Relaxed structures from a DFT study of these cases:
- Mo (Im-3m)
- pseudomorphic Mo on Ta(110)

They can include metastable forms and reference structures, such as a clean host or a free molecule. Learned potentials proposed many of the starting structures, and made any amorphous part.

Whole layers (MoTa8), relaxed in r2SCAN+rVV10 with the first 2 atoms held:
9
Lattice="2.8529 0 0 1.9019 2.6897 0 0 0 38.3" pbc="T T F"
Ta 0 0 2
Ta 0.951 1.345 4.329
Ta 1.903 2.689 6.641
Ta 0.953 1.344 8.973
Ta 1.904 2.689 11.306
Ta 0.954 1.344 13.642
Ta 1.906 2.688 15.954
Ta 0.956 1.343 18.309
Mo 1.908 2.687 20.376

Whole layers (MoTa8), relaxed in PBEsol with the first 2 atoms held:
9
Lattice="2.8418 0 0 1.8946 2.6793 0 0 0 38.1522" pbc="T T F"
Ta 0 0 1.992
Ta 0.947 1.34 4.313
Ta 0 0 6.616
Ta 3.788 1.34 8.936
Ta 4.735 2.679 11.259
Ta 0.947 1.339 13.583
Ta 1.895 2.677 15.882
Ta 0.95 1.336 18.228
Mo 1.9 2.674 20.285

Whole layers (MoTa8), relaxed in rev-vdW-DF2 with the first 2 atoms held:
9
Lattice="2.8583 0 0 1.9055 2.6948 0 0 0 38.3732" pbc="T T F"
Ta 0 0 2.004
Ta 0.953 1.347 4.338
Ta 1.906 2.695 6.654
Ta 3.81 1.347 8.987
Ta 4.763 2.694 11.323
Ta 0.952 1.346 13.661
Ta 1.906 2.693 15.973
Ta 0.954 1.345 18.332
Mo 1.908 2.691 20.404

Whole layers (MoTa8), relaxed in RPBE with the first 2 atoms held:
9
Lattice="2.8918 0 0 1.9279 2.7264 0 0 0 38.8232" pbc="T T F"
Ta 0 0 2.027
Ta 0.964 1.363 4.388
Ta 0 0 6.732
Ta 0.965 1.362 9.095
Ta 1.928 2.726 11.459
Ta 0.965 1.362 13.827
Ta 1.928 2.726 16.168
Ta 3.855 1.363 18.56
Mo 2.891 0 20.635

Whole layers (Mo2Ta8), relaxed in r2SCAN+rVV10 with the first 2 atoms held:
10
Lattice="2.8529 0 0 1.9019 2.6897 0 0 0 38.3" pbc="T T F"
Ta 0 0 2
Ta 0.951 1.345 4.329
Ta 0.002 0 6.641
Ta 0.956 1.346 8.978
Ta 0.007 0.002 11.3
Ta 0.96 1.347 13.64
Ta 0.01 0.002 15.968
Ta 0.962 1.347 18.28
Mo 0.012 0.003 20.513
Mo 0.962 1.347 22.499

Whole layers (Mo2Ta8), relaxed in PBEsol with the first 2 atoms held:
10
Lattice="2.8418 0 0 1.8946 2.6793 0 0 0 38.1522" pbc="T T F"
Ta 0 0 1.992
Ta 0.947 1.34 4.313
Ta 1.895 2.679 6.615
Ta 0.948 1.339 8.938
Ta 0.002 0 11.248
Ta 0.949 1.34 13.579
Ta 0.002 0 15.89
Ta 0.949 1.34 18.198
Mo 0.002 0.001 20.42
Mo 0.949 1.341 22.391

Whole layers (Mo2Ta8), relaxed in rev-vdW-DF2 with the first 2 atoms held:
10
Lattice="2.8583 0 0 1.9055 2.6948 0 0 0 38.3732" pbc="T T F"
Ta 0 0 2.004
Ta 0.953 1.347 4.338
Ta 1.906 2.694 6.653
Ta 0.954 1.347 8.99
Ta 1.907 2.694 11.315
Ta 0.953 1.347 13.659
Ta 1.906 2.694 15.985
Ta 0.953 1.347 18.304
Mo 2.858 0 20.54
Mo 3.81 1.347 22.527

Whole layers (Mo2Ta8), relaxed in RPBE with the first 2 atoms held:
10
Lattice="2.8918 0 0 1.9279 2.7264 0 0 0 38.8232" pbc="T T F"
Ta 0 0 2.027
Ta 0.964 1.363 4.388
Ta 2.891 0 6.732
Ta 3.854 1.364 9.099
Ta 2.889 0.001 11.454
Ta 3.852 1.365 13.825
Ta 2.886 0.002 16.185
Ta 3.849 1.366 18.528
Mo 2.884 0.004 20.789
Mo 3.847 1.367 22.776

Whole layers (Mo3Ta8), relaxed in r2SCAN+rVV10 with the first 2 atoms held:
11
Lattice="2.8529 0 0 1.9019 2.6897 0 0 0 38.3" pbc="T T F"
Ta 0 0 2
Ta 0.951 1.345 4.329
Ta 0 0 6.643
Ta 0.951 1.345 8.974
Ta 0 0 11.303
Ta 0.951 1.345 13.637
Ta 0 0 15.966
Ta 3.803 1.345 18.298
Mo 1.901 2.689 20.494
Mo 3.803 1.344 22.633
Mo 4.754 2.689 24.634

Whole layers (Mo3Ta8), relaxed in PBEsol with the first 2 atoms held:
11
Lattice="2.8418 0 0 1.8946 2.6793 0 0 0 38.1522" pbc="T T F"
Ta 0 0 1.992
Ta 0.947 1.34 4.313
Ta 2.842 0 6.617
Ta 3.788 1.34 8.938
Ta 2.841 0.001 11.254
Ta 3.787 1.341 13.579
Ta 2.84 0.001 15.893
Ta 3.787 1.341 18.217
Mo 2.839 0.002 20.406
Mo 3.787 1.342 22.533
Mo 2.839 0.002 24.519

Whole layers (Mo3Ta8), relaxed in rev-vdW-DF2 with the first 2 atoms held:
11
Lattice="2.8583 0 0 1.9055 2.6948 0 0 0 38.3732" pbc="T T F"
Ta 0 0 2.004
Ta 0.953 1.347 4.338
Ta 0 0 6.655
Ta 0.953 1.347 8.99
Ta 2.858 0 11.32
Ta 3.811 1.348 13.658
Ta 2.858 0 15.986
Ta 3.81 1.348 18.323
Mo 2.856 0.001 20.525
Mo 3.809 1.349 22.666
Mo 2.856 0.002 24.665

Whole layers (Mo3Ta8), relaxed in RPBE with the first 2 atoms held:
11
Lattice="2.8918 0 0 1.9279 2.7264 0 0 0 38.8232" pbc="T T F"
Ta 0 0 2.027
Ta 0.964 1.363 4.388
Ta 1.928 2.726 6.733
Ta 0.965 1.363 9.095
Ta 0.001 0 11.456
Ta 0.965 1.364 13.821
Ta 1.929 2.726 16.18
Ta 0.966 1.363 18.544
Mo 1.929 2.724 20.759
Mo 0.965 1.361 22.919
Mo 1.93 2.724 24.919

Whole layers (MoTa8), relaxed in r2SCAN+rVV10 with the first 2 atoms held:
9
Lattice="2.8529 0 0 1.9019 2.6897 0 0 0 38.3" pbc="T T F"
Ta 0 0 2
Ta 0.951 1.345 4.329
Ta 0 0 6.641
Ta 0.952 1.345 8.976
Ta 0 0 11.307
Ta 3.804 1.346 13.64
Ta 0.001 0.002 15.958
Mo 0.953 1.347 18.155
Ta 0.002 0.002 20.26

Whole layers (MoTa8), relaxed in PBEsol with the first 2 atoms held:
9
Lattice="2.8418 0 0 1.8946 2.6793 0 0 0 38.1522" pbc="T T F"
Ta 0 0 1.992
Ta 0.947 1.34 4.313
Ta 0 0 6.616
Ta 0.948 1.34 8.937
Ta 0.001 0 11.26
Ta 0.948 1.339 13.578
Ta 1.897 2.678 15.886
Mo 0.95 1.338 18.078
Ta 1.897 2.678 20.172

Whole layers (MoTa8), relaxed in rev-vdW-DF2 with the first 2 atoms held:
9
Lattice="2.8583 0 0 1.9055 2.6948 0 0 0 38.3732" pbc="T T F"
Ta 0 0 2.004
Ta 0.953 1.347 4.338
Ta 0 0 6.654
Ta 0.953 1.347 8.989
Ta 0 0 11.327
Ta 0.954 1.347 13.659
Ta 1.907 2.694 15.979
Mo 0.954 1.346 18.186
Ta 1.907 2.694 20.292

Whole layers (MoTa8), relaxed in RPBE with the first 2 atoms held:
9
Lattice="2.8918 0 0 1.9279 2.7264 0 0 0 38.8232" pbc="T T F"
Ta 0 0 2.027
Ta 0.964 1.363 4.388
Ta 0 0 6.732
Ta 0.964 1.363 9.097
Ta 0.001 0 11.461
Ta 0.965 1.363 13.826
Ta 1.929 2.725 16.174
Mo 0.965 1.361 18.399
Ta 1.929 2.724 20.513
